Relaxed structures: BeCu2SnTe4

In BeCu2SnTe4, a fraction x of the Cu atoms was replaced by Ag. Every composition used one cell of 8 atoms with 2 of these sites, and the atoms and the lattice relaxed.

BeCu2SnTe4 (I-42m), relaxed in MS1 (VASP):
{"group": "I-42m", "cell": {"a": 5.965, "c": 11.984}, "sites": [["Be", "2a", 0, 0, 0], ["Cu", "4d", 0, 0.5, 0.25], ["Sn", "2b", 0, 0, 0.5], ["Te", "8i", 0.2244, 0.2244, 0.8671]]}

BeCuAgSnTe4 (I-4), relaxed in PBEsol (our DFT code):
{"group": "I-4", "cell": {"a": 6.032, "c": 12.224}, "sites": [["Ag", "2d", 0, 0.5, 0.75], ["Be", "2a", 0, 0, 0], ["Cu", "2c", 0, 0.5, 0.25], ["Sn", "2b", 0, 0, 0.5], ["Te", "8g", 0.2101, 0.7642, 0.1267]]}

BeCuAgSnTe4 (I-4), relaxed in MS1 (VASP):
{"group": "I-4", "cell": {"a": 6.059, "c": 12.274}, "sites": [["Ag", "2d", 0, 0.5, 0.75], ["Be", "2a", 0, 0, 0], ["Cu", "2c", 0, 0.5, 0.25], ["Sn", "2b", 0, 0, 0.5], ["Te", "8g", 0.212, 0.7627, 0.1271]]}

BeCuAgSnTe4 (I-4), relaxed in HSE06 (our DFT code):
{"group": "I-4", "cell": {"a": 6.045, "c": 12.54}, "sites": [["Ag", "2d", 0, 0.5, 0.75], ["Be", "2a", 0, 0, 0], ["Cu", "2c", 0, 0.5, 0.25], ["Sn", "2b", 0, 0, 0.5], ["Te", "8g", 0.2147, 0.7611, 0.1228]]}

BeAg2SnTe4 (I-42m), relaxed in HSE06 (our DFT code):
{"group": "I-42m", "cell": {"a": 6.065, "c": 13.179}, "sites": [["Ag", "4d", 0, 0.5, 0.25], ["Be", "2a", 0, 0, 0], ["Sn", "2b", 0, 0, 0.5], ["Te", "8i", 0.2271, 0.2271, 0.8838]]}
